Relaxed structures from a DFT study of an O vacancy holding one H in amorphous In-Ga-Zn oxide (In:Ga:Zn = 4:1:1)

They can include metastable forms and reference structures, such as a clean host or a free molecule. Learned potentials proposed many of the starting structures, and made any amorphous part.

A periodic cell (Ga12HIn48O101Zn12, charge +1), relaxed in r2SCAN:
174
Lattice="13.0452 0 0 0 13.0452 0 0 0 13.0452" pbc="T T T"
O 3.281 8.408 0.081
O 9.578 2.455 0.336
O 9.879 5.445 0.317
Ga 2.511 12.686 0.339
O 5.381 6.01 0.402
O 0.869 9.687 0.414
O 0.342 6.9 0.536
O 7.648 8.024 0.517
In 12.613 11.505 0.487
O 7.008 3.45 0.601
O 12.372 4.315 0.552
O 6.053 9.964 0.747
In 6.571 12.119 0.744
O 8.541 11.171 0.755
O 2.545 1.427 0.878
O 10.93 8.253 1.044
Zn 10.626 0.992 1.276
In 4.105 10.109 1.293
In 4.37 4.406 1.421
O 2.291 4.483 1.369
O 12.607 1.662 1.45
In 11.5 6.214 1.527
In 8.782 4.135 1.586
O 7.48 0.795 1.678
O 4.595 12.193 1.669
Zn 6.51 6.853 1.811
In 1.63 8.073 1.816
O 1.588 12.139 1.924
In 7.979 9.608 1.994
Ga 12.387 3.379 2.218
O 11.953 11.131 2.45
Ga 6.474 2.106 2.534
O 4.759 2.722 2.592
O 10.616 3.681 2.648
In 1.37 1.077 2.68
O 7.948 5.746 2.689
O 2.989 9.465 2.856
O 12.89 5.284 2.977
In 11.35 9.09 2.982
O 10.109 0.696 3.119
Ga 1.669 4.864 3.086
O 5.287 5.506 3.134
O 2.435 6.619 3.066
Zn 0.953 10.739 3.058
O 6.888 8.247 3.224
O 7.011 11.228 3.214
O 7.744 3.258 3.34
O 0.763 2.975 3.441
O 10.776 6.932 3.418
O 0.349 8.85 3.351
O 9.345 9.281 3.591
In 4.583 12.716 3.605
In 8.219 12.902 3.698
O 6.186 0.89 4.044
Ga 6.767 4.784 4.081
In 8.755 7.129 4.075
In 11.391 12.308 4.166
O 0.135 0.299 4.292
O 3.017 0.89 4.288
In 9.747 2.818 4.318
Zn 3.942 2.817 4.538
O 2.79 4.459 4.541
In 3.943 6.388 4.474
In 6.188 9.7 4.548
Ga 3.145 9.572 4.732
In 11.937 5.78 4.79
O 4.459 10.995 4.808
O 1.65 10.879 4.958
O 4.651 8.289 5.116
O 11.598 10.24 5.05
Zn 13.033 2.386 5.201
O 9.535 12.036 5.216
O 8.46 1.433 5.302
O 5.806 3.587 5.308
O 10.201 4.702 5.306
O 7.226 6.113 5.312
O 11.173 2.1 5.682
In 0.299 9.257 5.74
In 9.585 9.959 5.674
In 1.679 12.861 5.671
O 2.222 8.418 5.882
In 6.562 1.656 6.038
O 12.314 7.447 5.973
O 0.039 4.389 6.05
O 9.242 7.832 6.061
O 7.483 10.059 6.129
In 2.052 4.372 6.642
O 6.09 12.686 6.58
O 0.983 1.512 6.672
O 3.579 2.895 6.71
O 3.842 5.806 6.675
Zn 4.469 11.748 6.712
In 9.797 0.818 6.824
In 11.001 3.859 7.089
In 7.545 7.055 7.133
O 11.639 12.87 7.204
In 5.271 4.269 7.288
In 3.789 7.875 7.28
Ga 7.321 11.498 7.261
In 10.895 7.598 7.436
O 4.223 9.984 7.509
O 2.842 12.527 7.481
O 9.357 2.706 7.783
O 0.258 10.25 7.774
O 6.467 2.595 7.899
O 10.225 9.61 7.934
Zn 2.869 1.63 8.044
O 8.589 12.617 7.964
Ga 12.776 1.076 8.075
O 10.371 5.668 8.062
O 5.717 7.701 8.258
O 6.965 5.301 8.35
O 12.132 2.765 8.466
In 2.489 10.568 8.503
In 11.398 11.312 8.6
O 1.901 4.581 8.823
O 2.327 8.149 8.891
O 7.178 10.495 8.89
O 12.456 7.405 8.971
O 8.293 7.723 9.006
O 1.312 1.406 9.23
In 8.358 3.84 9.152
Zn 5.446 9.516 9.225
Zn 0.321 9.061 9.318
O 4.141 2.647 9.4
Ga 8.783 9.478 9.429
Ga 5.826 1.956 9.532
O 5.94 0.15 9.616
In 1.291 6.448 9.605
Ga 6.602 6.77 9.792
O 12.208 12.916 9.759
In 0.343 3.244 10.016
In 11.088 5.945 9.985
O 9.703 11.118 10.015
In 7.862 12.362 9.992
O 3.939 10.422 10.17
O 1.242 10.781 10.215
O 9.939 4.263 10.497
O 5.082 5.63 10.477
In 1.209 12.87 10.536
In 3.392 4.146 10.606
O 7.033 2.926 10.651
O 12.912 5.215 10.758
O 5.832 8.29 10.994
H 0.784 8.382 11.043
In 4.786 12.152 11.096
O 8.946 0.569 11.228
Zn 10.988 0.632 11.195
O 7.684 5.989 11.158
O 3.161 0.384 11.42
O 2.52 6.036 11.363
O 10.849 7.394 11.378
O 8.588 9.207 11.37
O 12.138 2.213 11.494
O 6.676 11.252 11.6
O 1.673 3.277 11.672
In 2.257 9.706 11.74
In 4.335 7.059 11.937
In 6.35 4.588 11.971
O 11.725 10.341 11.958
Ga 6.865 9.373 12.159
In 9.786 10.997 12.166
In 10.833 3.691 12.258
In 9.042 7.169 12.316
O 4.46 3.598 12.409
O 5.809 0.691 12.506
In 7.736 1.716 12.523
In 12.309 8.447 12.485
O 0.785 12.876 12.53
Zn 4.088 1.732 12.656
In 1.119 5.097 12.729
O 3.361 11.185 12.711
Zn 0.653 1.892 12.831
O 10.932 12.711 12.941

A periodic cell (Ga12HIn48O101Zn12, charge +1), relaxed in HSE06:
174
Lattice="13.0452 0 0 0 13.0452 0 0 0 13.0452" pbc="T T T"
O 3.281 8.413 0.058
O 9.578 2.458 0.327
O 9.879 5.445 0.338
Ga 2.481 12.682 0.323
O 5.378 6.006 0.405
O 0.858 9.684 0.421
O 0.353 6.893 0.542
O 7.674 8.023 0.515
In 12.588 11.492 0.485
O 7.038 3.466 0.566
O 12.368 4.319 0.558
O 6.056 9.949 0.743
O 8.528 11.14 0.727
In 6.582 12.11 0.742
O 2.53 1.412 0.883
O 10.972 8.239 1.072
Zn 10.614 0.992 1.272
In 4.111 10.105 1.274
In 4.374 4.41 1.421
O 2.301 4.497 1.374
O 12.597 1.666 1.45
In 11.503 6.213 1.536
In 8.783 4.129 1.589
O 7.476 0.789 1.683
O 4.629 12.165 1.679
Zn 6.53 6.853 1.805
In 1.624 8.081 1.818
O 1.586 12.149 1.923
In 7.989 9.601 1.993
Ga 12.376 3.377 2.224
O 11.952 11.124 2.447
Ga 6.482 2.088 2.559
O 4.78 2.729 2.578
In 1.344 1.071 2.676
O 10.602 3.649 2.654
O 7.95 5.738 2.7
O 2.998 9.463 2.833
O 12.88 5.274 2.989
In 11.362 9.081 2.99
O 10.102 0.669 3.118
Ga 1.662 4.871 3.083
O 5.28 5.51 3.142
O 2.418 6.628 3.067
Zn 0.948 10.747 3.054
O 6.909 8.251 3.23
O 7.055 11.21 3.215
O 7.745 3.257 3.339
O 0.748 2.962 3.441
O 10.775 6.915 3.43
O 0.353 8.856 3.351
O 9.362 9.265 3.58
In 4.563 12.724 3.589
In 8.227 12.89 3.707
O 6.181 0.869 4.051
Ga 6.766 4.79 4.074
In 8.761 7.127 4.079
In 11.384 12.297 4.154
O 0.127 0.278 4.29
O 3.011 0.888 4.28
In 9.746 2.823 4.335
Zn 3.933 2.835 4.525
O 2.781 4.471 4.535
In 3.93 6.405 4.456
In 6.197 9.705 4.538
Ga 3.15 9.576 4.708
In 11.945 5.784 4.803
O 4.472 10.998 4.781
O 1.662 10.884 4.949
O 11.599 10.233 5.048
O 4.651 8.299 5.088
Zn 13.031 2.396 5.223
O 9.543 12.026 5.211
O 8.459 1.434 5.309
O 5.806 3.574 5.293
O 10.231 4.691 5.319
O 7.25 6.099 5.32
O 11.162 2.109 5.699
In 0.31 9.267 5.733
In 9.586 9.954 5.654
In 1.676 12.86 5.659
O 2.227 8.426 5.86
In 6.56 1.644 6.035
O 12.315 7.461 5.971
O 0.061 4.401 6.055
O 9.239 7.838 6.068
O 7.492 10.083 6.109
In 2.062 4.407 6.646
O 6.091 12.689 6.596
O 0.97 1.481 6.677
O 3.564 2.933 6.728
O 3.85 5.824 6.65
Zn 4.473 11.738 6.683
In 9.786 0.843 6.845
In 10.998 3.865 7.106
In 7.547 7.046 7.136
In 5.282 4.283 7.244
O 11.603 12.89 7.241
In 3.777 7.886 7.266
Ga 7.334 11.507 7.255
In 10.909 7.608 7.434
O 4.207 9.98 7.497
O 2.849 12.529 7.456
O 9.349 2.733 7.806
O 0.263 10.275 7.755
O 6.417 2.595 7.872
O 10.235 9.605 7.949
O 8.583 12.636 7.968
Ga 12.768 1.077 8.084
Zn 2.858 1.649 8.055
O 10.406 5.686 8.071
O 5.704 7.697 8.246
O 6.962 5.296 8.342
O 12.142 2.775 8.466
In 2.524 10.62 8.515
In 11.394 11.313 8.599
O 1.908 4.589 8.827
O 2.319 8.124 8.875
O 7.187 10.503 8.879
O 12.472 7.401 8.98
O 8.266 7.731 8.998
O 1.296 1.397 9.242
In 8.365 3.867 9.18
Zn 0.385 9.042 9.242
Zn 5.452 9.518 9.217
O 4.119 2.612 9.447
Ga 8.777 9.481 9.422
Ga 5.821 1.968 9.52
O 5.951 0.167 9.641
In 1.304 6.436 9.624
Ga 6.586 6.777 9.789
O 12.207 12.898 9.768
In 0.339 3.244 10.024
In 11.116 5.957 9.989
O 9.696 11.122 10.017
In 7.859 12.367 9.993
O 3.964 10.457 10.153
O 1.271 10.787 10.204
O 9.946 4.298 10.511
O 5.076 5.63 10.488
In 1.193 12.863 10.542
O 7.028 2.942 10.631
In 3.391 4.137 10.618
O 12.923 5.212 10.756
O 5.83 8.283 11
H 0.822 8.377 11.065
In 4.79 12.165 11.101
O 8.924 0.584 11.223
Zn 10.977 0.632 11.201
O 7.669 5.985 11.151
O 3.146 0.36 11.442
O 2.527 6.019 11.375
O 10.85 7.369 11.406
O 8.586 9.198 11.358
O 12.122 2.226 11.492
O 6.669 11.252 11.597
O 1.661 3.284 11.674
In 2.229 9.71 11.757
In 4.336 7.054 11.944
In 6.34 4.588 11.964
O 11.708 10.317 11.988
Ga 6.87 9.376 12.155
In 9.781 10.98 12.156
In 10.827 3.7 12.267
In 9.029 7.144 12.299
O 4.46 3.595 12.418
O 5.816 0.685 12.52
In 7.73 1.721 12.521
In 12.31 8.432 12.496
O 0.757 12.863 12.527
Zn 4.086 1.724 12.672
In 1.121 5.094 12.739
O 3.342 11.178 12.719
Zn 0.636 1.89 12.831
O 10.915 12.695 12.939

A periodic cell (Ga12In48O102Zn12), relaxed in r2SCAN:
174
Lattice="13.0452 0 0 0 13.0452 0 0 0 13.0452" pbc="T T T"
O 3.283 8.42 0.12
O 9.592 2.454 0.35
O 9.889 5.43 0.338
O 5.389 6.002 0.446
Ga 2.528 12.671 0.393
O 7.651 8.031 0.532
O 0.858 9.704 0.476
In 12.615 11.496 0.475
O 7.016 3.439 0.633
O 12.381 4.291 0.591
O 0.333 6.874 0.598
O 6.053 9.975 0.75
O 8.544 11.175 0.771
In 6.574 12.122 0.759
O 2.563 1.414 0.907
O 10.905 8.225 1.035
Zn 10.634 0.992 1.291
In 4.094 10.103 1.277
O 2.286 4.434 1.402
In 4.369 4.396 1.447
O 12.618 1.65 1.468
In 11.507 6.2 1.541
In 8.785 4.129 1.611
O 7.487 0.79 1.712
O 4.576 12.193 1.667
Zn 6.516 6.84 1.835
In 1.637 8.061 1.815
In 7.977 9.604 2.004
O 1.612 12.131 1.971
Ga 12.388 3.36 2.251
O 11.945 11.108 2.441
Ga 6.466 2.097 2.554
O 4.749 2.709 2.624
In 1.365 1.069 2.704
O 10.613 3.656 2.673
O 7.938 5.73 2.703
O 2.988 9.456 2.854
O 12.888 5.26 3.007
In 11.337 9.065 2.972
Zn 0.939 10.691 3.034
O 10.105 0.679 3.127
Ga 1.668 4.86 3.107
O 2.458 6.6 3.052
O 5.279 5.474 3.175
O 6.882 8.239 3.235
O 7.001 11.216 3.215
O 7.727 3.248 3.379
O 10.758 6.905 3.42
O 0.331 8.808 3.355
O 0.755 2.951 3.482
O 9.339 9.266 3.601
In 4.553 12.708 3.61
In 8.21 12.889 3.705
O 6.17 0.864 4.054
Ga 6.737 4.746 4.136
In 8.739 7.112 4.085
In 11.372 12.272 4.157
O 0.107 0.268 4.287
O 2.987 0.861 4.318
In 9.74 2.797 4.34
In 3.93 6.363 4.501
Zn 3.913 2.82 4.588
O 2.758 4.468 4.581
In 6.176 9.693 4.556
Ga 3.133 9.533 4.726
In 11.917 5.751 4.798
O 4.437 10.973 4.796
O 1.62 10.812 4.955
O 4.657 8.265 5.125
O 11.59 10.218 5.051
Zn 13.033 2.371 5.239
O 9.524 12.016 5.219
O 8.451 1.413 5.31
O 10.19 4.679 5.327
O 7.232 6.084 5.325
O 5.758 3.56 5.377
O 11.169 2.084 5.698
In 0.283 9.195 5.735
In 9.582 9.942 5.694
In 1.62 12.776 5.655
O 2.212 8.34 5.83
In 6.549 1.633 6.043
O 12.242 7.431 5.955
O 0.031 4.373 6.081
O 9.199 7.818 6.072
O 7.474 10.067 6.126
O 6.047 12.67 6.591
O 0.92 1.411 6.693
O 3.483 2.859 6.7
In 2.036 4.444 6.708
O 3.86 5.763 6.709
Zn 4.428 11.725 6.708
In 9.783 0.799 6.836
In 11.005 3.841 7.111
In 7.525 6.996 7.162
O 11.605 12.851 7.237
In 3.811 7.844 7.266
Ga 7.29 11.49 7.267
In 5.199 4.163 7.448
In 10.831 7.54 7.44
O 4.222 9.965 7.488
O 2.791 12.478 7.455
Zn 2.709 1.527 7.846
O 9.397 2.666 7.825
O 0.199 10.196 7.791
O 6.565 2.547 7.901
O 10.208 9.591 7.941
O 8.541 12.628 7.965
Ga 12.735 1.052 8.143
O 10.248 5.608 8.09
O 5.73 7.688 8.271
O 6.954 5.277 8.402
O 12.159 2.775 8.488
In 2.488 10.456 8.547
In 11.41 11.293 8.627
O 2.372 8.144 8.791
O 1.882 4.662 8.883
O 12.402 7.28 8.871
O 7.177 10.493 8.9
O 8.29 7.717 9.022
In 8.405 3.866 9.149
O 1.352 1.455 9.239
Zn 5.455 9.494 9.22
O 4.353 2.984 9.277
Zn 0.186 9.007 9.286
Ga 8.787 9.474 9.433
Ga 5.885 1.994 9.546
O 5.929 0.191 9.652
In 1.302 6.551 9.754
Ga 6.619 6.771 9.834
O 12.239 12.942 9.764
In 0.378 3.287 10.027
In 11.098 5.928 9.986
O 9.71 11.126 10.008
In 7.854 12.367 9.995
O 3.984 10.399 10.17
O 1.302 10.9 10.205
O 9.966 4.242 10.519
O 5.114 5.675 10.541
In 1.286 12.927 10.552
O 7.093 2.933 10.685
In 3.41 4.179 10.651
O 12.899 5.205 10.84
O 0.799 8.286 10.989
O 5.854 8.296 11.018
In 4.781 12.135 11.098
Zn 11.013 0.644 11.206
O 7.713 5.992 11.199
O 8.96 0.534 11.255
O 3.224 0.445 11.4
O 10.825 7.398 11.352
O 8.595 9.229 11.38
O 12.168 2.215 11.505
O 2.575 5.998 11.459
O 6.683 11.268 11.607
O 1.7 3.268 11.695
In 2.186 9.7 11.745
In 6.373 4.592 11.998
In 4.357 7.084 11.991
O 11.705 10.337 11.98
Ga 6.877 9.389 12.165
In 9.781 11.022 12.168
In 10.861 3.692 12.276
O 4.489 3.587 12.436
In 9.065 7.181 12.351
O 5.838 0.695 12.541
In 7.756 1.717 12.533
In 12.314 8.423 12.472
O 0.82 12.877 12.55
Zn 4.115 1.724 12.695
O 3.345 11.191 12.691
Zn 0.67 1.889 12.847
In 1.122 5.09 12.767
O 10.949 12.725 12.95

A periodic cell (Ga12HIn48O101Zn12, net moment 1 μB), relaxed in r2SCAN:
174
Lattice="13.0452 0 0 0 13.0452 0 0 0 13.0452" pbc="T T T"
O 3.256 8.38 0.144
O 9.867 5.437 0.349
Ga 2.554 12.639 0.3
O 9.571 2.481 0.364
O 0.825 9.633 0.448
O 5.349 6.025 0.455
O 0.295 6.884 0.535
O 7.62 8.037 0.54
O 12.354 4.302 0.593
In 12.626 11.574 0.56
O 6.988 3.44 0.667
O 6.033 9.987 0.773
O 8.512 11.207 0.792
In 6.537 12.131 0.76
O 2.538 1.374 0.89
O 10.834 8.188 1.106
Zn 10.605 1.023 1.31
In 4.069 10.089 1.289
O 12.616 1.629 1.448
O 2.216 4.309 1.357
In 4.301 4.464 1.489
In 8.766 4.139 1.633
In 11.487 6.172 1.579
O 4.495 12.209 1.593
O 7.46 0.808 1.705
In 1.662 8.014 1.804
Zn 6.477 6.853 1.863
O 1.535 12.072 1.858
In 8.002 9.603 2
Ga 12.379 3.333 2.235
Ga 6.454 2.139 2.544
O 11.944 11.068 2.47
O 4.725 2.739 2.624
In 1.358 1.024 2.679
O 10.613 3.661 2.68
O 7.919 5.741 2.705
O 2.544 6.475 2.836
O 3.003 9.428 2.895
O 12.892 5.261 3.014
In 11.342 9.052 3.024
Zn 1.068 10.62 3.032
O 10.111 0.683 3.141
Ga 1.65 4.79 3.072
O 5.245 5.512 3.213
O 6.922 8.244 3.226
O 7.028 11.243 3.173
O 0.348 8.747 3.329
O 7.719 3.263 3.398
O 0.731 2.917 3.473
O 10.767 6.891 3.47
In 4.539 12.755 3.54
O 9.339 9.273 3.617
In 8.214 12.902 3.698
O 6.158 0.884 4.043
In 8.737 7.115 4.092
Ga 6.707 4.772 4.151
In 11.382 12.227 4.163
O 0.127 0.198 4.271
O 2.946 0.84 4.271
In 9.736 2.796 4.35
In 3.811 6.464 4.485
In 6.228 9.724 4.522
Zn 3.91 2.843 4.577
O 2.731 4.492 4.569
O 4.531 11.035 4.699
In 11.921 5.717 4.824
Ga 3.274 9.534 4.883
O 1.714 10.732 4.923
O 4.785 8.255 5.091
O 11.624 10.131 5.063
Zn 13.038 2.325 5.237
O 9.545 12.01 5.218
O 8.443 1.405 5.318
O 7.275 6.07 5.346
O 5.756 3.56 5.38
O 10.193 4.652 5.352
O 2.317 7.999 5.605
In 0.409 9.064 5.633
In 1.627 12.698 5.649
O 11.171 2.056 5.699
In 9.602 9.936 5.707
In 6.537 1.639 6.04
O 12.334 7.35 6.03
O 0.032 4.322 6.078
O 9.24 7.8 6.082
O 7.495 10.068 6.124
O 6.106 12.672 6.642
O 0.898 1.341 6.681
O 3.481 2.829 6.667
In 2.044 4.418 6.679
O 3.874 5.719 6.732
Zn 4.485 11.726 6.656
In 9.793 0.806 6.827
O 3.875 9.895 6.966
In 11.034 3.835 7.124
In 7.543 7.025 7.157
In 3.825 7.774 7.282
Ga 7.355 11.484 7.276
O 11.586 12.809 7.286
In 5.198 4.162 7.439
O 2.866 12.523 7.395
In 10.89 7.619 7.452
O 0.614 10.075 7.507
Zn 2.702 1.484 7.795
O 9.412 2.682 7.838
O 6.586 2.57 7.906
O 10.102 9.613 7.936
O 8.642 12.579 7.999
O 10.43 5.677 8.082
Ga 12.741 1.019 8.152
O 5.739 7.738 8.266
O 6.969 5.301 8.415
In 2.504 10.435 8.422
O 12.17 2.746 8.486
O 1.874 4.636 8.844
In 11.172 11.4 8.758
O 7.187 10.495 8.898
O 12.514 7.467 9.02
O 2.543 8.1 8.958
O 8.272 7.696 9.055
Zn 12.99 9.343 9.142
O 1.371 1.401 9.233
In 8.387 3.847 9.166
O 4.357 3.026 9.265
Zn 5.544 9.448 9.287
Ga 8.744 9.462 9.47
Ga 5.881 2.044 9.553
In 1.32 6.545 9.62
O 5.942 0.249 9.655
Ga 6.629 6.742 9.834
O 4.14 10.628 9.774
O 12.217 13.001 9.809
H 11.832 10.109 9.917
In 0.384 3.263 10.012
In 11.131 5.974 10.005
In 7.818 12.409 10.02
O 9.561 11.155 10.117
O 1.332 10.745 10.179
O 9.957 4.302 10.507
O 5.095 5.688 10.54
In 1.27 12.829 10.504
In 3.396 4.206 10.641
O 7.078 2.969 10.708
O 12.933 5.233 10.783
O 5.822 8.327 11.028
In 4.781 12.157 11.048
Zn 11.005 0.703 11.246
O 7.679 5.997 11.241
O 8.948 0.595 11.258
O 2.504 6.06 11.415
O 10.842 7.412 11.401
O 8.576 9.195 11.409
O 3.196 0.398 11.451
O 12.161 2.271 11.523
O 6.656 11.271 11.617
O 1.702 3.273 11.664
In 2.114 9.604 11.776
In 6.337 4.603 12.041
In 4.326 7.089 11.966
Ga 6.862 9.386 12.2
O 11.656 10.363 12.17
In 9.747 11.078 12.226
In 10.823 3.717 12.275
O 4.45 3.619 12.448
In 9.041 7.179 12.371
O 5.816 0.716 12.535
O 0.808 12.858 12.492
In 7.734 1.731 12.557
In 12.214 8.456 12.59
O 3.343 11.094 12.603
Zn 4.103 1.75 12.727
In 1.092 5.077 12.737
Zn 0.686 1.869 12.824
O 10.936 12.769 12.973

A periodic cell (Ga12HIn48O101Zn12, net moment 1 μB), relaxed in HSE06:
174
Lattice="13.0452 0 0 0 13.0452 0 0 0 13.0452" pbc="T T T"
O 3.249 8.38 0.141
Ga 2.525 12.634 0.276
O 9.572 2.485 0.355
O 9.868 5.44 0.375
O 5.347 6.023 0.462
O 0.301 6.879 0.545
O 7.643 8.046 0.541
O 0.806 9.628 0.473
O 7.017 3.46 0.637
O 12.356 4.308 0.599
In 12.611 11.57 0.56
O 6.029 9.982 0.768
O 8.487 11.178 0.754
In 6.535 12.129 0.752
O 2.527 1.357 0.888
O 10.863 8.177 1.136
Zn 10.597 1.027 1.31
In 4.067 10.089 1.267
O 12.611 1.636 1.444
O 2.234 4.339 1.359
In 4.314 4.459 1.486
In 8.765 4.136 1.64
In 11.491 6.172 1.59
O 4.513 12.191 1.598
O 7.454 0.799 1.719
In 1.659 8.018 1.81
O 1.508 12.076 1.837
Zn 6.496 6.854 1.861
In 8.007 9.605 2.004
Ga 12.372 3.333 2.239
O 11.931 11.056 2.464
Ga 6.46 2.116 2.578
O 4.744 2.743 2.614
In 1.339 1.014 2.671
O 10.6 3.623 2.685
O 7.917 5.732 2.72
O 2.514 6.49 2.857
O 3.002 9.441 2.873
O 12.879 5.243 3.025
In 11.35 9.044 3.037
Zn 1.073 10.615 3.02
O 10.103 0.654 3.139
Ga 1.644 4.797 3.069
O 5.233 5.506 3.224
O 6.939 8.249 3.231
O 7.062 11.228 3.181
O 0.346 8.744 3.334
O 7.716 3.262 3.402
O 0.722 2.901 3.469
O 10.762 6.872 3.481
In 4.527 12.746 3.532
O 9.35 9.257 3.611
In 8.223 12.888 3.706
O 6.146 0.863 4.055
In 8.739 7.114 4.095
In 11.373 12.21 4.148
O 2.931 0.815 4.249
Ga 6.702 4.775 4.153
O 0.116 0.172 4.259
In 9.735 2.795 4.365
In 3.799 6.47 4.475
In 6.236 9.722 4.52
Zn 3.91 2.869 4.573
O 2.719 4.5 4.567
O 4.544 11.03 4.682
In 11.925 5.716 4.834
Ga 3.279 9.532 4.872
O 1.717 10.723 4.91
O 4.783 8.255 5.058
O 11.622 10.118 5.064
Zn 13.031 2.329 5.249
O 9.555 11.998 5.212
O 8.441 1.4 5.322
O 5.751 3.545 5.378
O 10.218 4.637 5.363
O 7.293 6.06 5.352
O 2.326 7.995 5.592
In 0.419 9.058 5.627
In 1.616 12.683 5.624
O 11.157 2.06 5.715
In 9.603 9.93 5.697
In 6.535 1.624 6.037
O 12.33 7.355 6.025
O 0.045 4.325 6.081
O 9.234 7.802 6.09
O 7.505 10.092 6.108
Zn 4.482 11.716 6.646
O 0.867 1.298 6.678
O 3.452 2.839 6.673
In 2.048 4.436 6.684
O 3.882 5.715 6.723
O 6.101 12.671 6.657
In 9.778 0.829 6.849
O 3.867 9.881 6.937
In 11.036 3.84 7.137
In 7.548 7.005 7.165
In 3.83 7.769 7.264
Ga 7.361 11.492 7.275
O 11.543 12.824 7.326
In 5.189 4.15 7.432
In 10.898 7.623 7.447
O 2.855 12.514 7.353
O 0.638 10.06 7.494
Zn 2.66 1.459 7.755
O 6.564 2.564 7.88
O 9.413 2.708 7.863
O 10.108 9.604 7.949
O 8.626 12.602 8.007
O 10.466 5.691 8.095
Ga 12.725 1.021 8.167
O 5.736 7.729 8.253
O 6.98 5.295 8.424
In 2.519 10.42 8.408
O 12.186 2.76 8.486
O 1.872 4.657 8.841
In 11.156 11.411 8.776
O 2.554 8.085 8.923
O 7.201 10.5 8.89
O 12.524 7.474 9.029
O 8.251 7.699 9.051
Zn 13.014 9.347 9.135
O 1.366 1.397 9.235
In 8.409 3.878 9.195
O 4.393 3.085 9.277
Zn 5.56 9.442 9.287
Ga 5.898 2.07 9.544
Ga 8.74 9.461 9.464
In 1.337 6.556 9.627
O 5.953 0.281 9.687
O 4.181 10.68 9.692
Ga 6.624 6.744 9.835
O 12.217 13.009 9.818
H 11.859 10.153 9.911
In 0.391 3.274 10.012
In 11.164 5.991 10.012
In 7.811 12.415 10.027
O 9.552 11.164 10.124
O 1.373 10.761 10.167
O 9.972 4.341 10.527
In 1.264 12.825 10.496
O 5.099 5.704 10.563
O 7.094 2.989 10.697
In 3.402 4.217 10.655
O 12.953 5.242 10.778
O 5.818 8.333 11.037
In 4.773 12.157 11.026
O 7.671 6.003 11.246
O 8.931 0.605 11.26
Zn 11.002 0.713 11.258
O 2.515 6.057 11.42
O 10.845 7.392 11.432
O 8.575 9.193 11.398
O 3.195 0.379 11.459
O 12.152 2.295 11.52
O 6.632 11.273 11.605
O 1.702 3.288 11.658
In 2.062 9.596 11.801
In 6.335 4.609 12.037
In 4.329 7.095 11.981
Ga 6.87 9.396 12.2
O 11.649 10.345 12.186
In 9.753 11.067 12.221
In 10.82 3.73 12.289
O 4.458 3.614 12.449
In 9.033 7.165 12.363
O 0.787 12.852 12.475
O 5.832 0.72 12.552
In 7.731 1.741 12.557
In 12.208 8.446 12.613
O 3.315 11.082 12.6
Zn 4.111 1.738 12.743
In 1.094 5.084 12.738
Zn 0.672 1.869 12.819
O 10.927 12.757 12.974
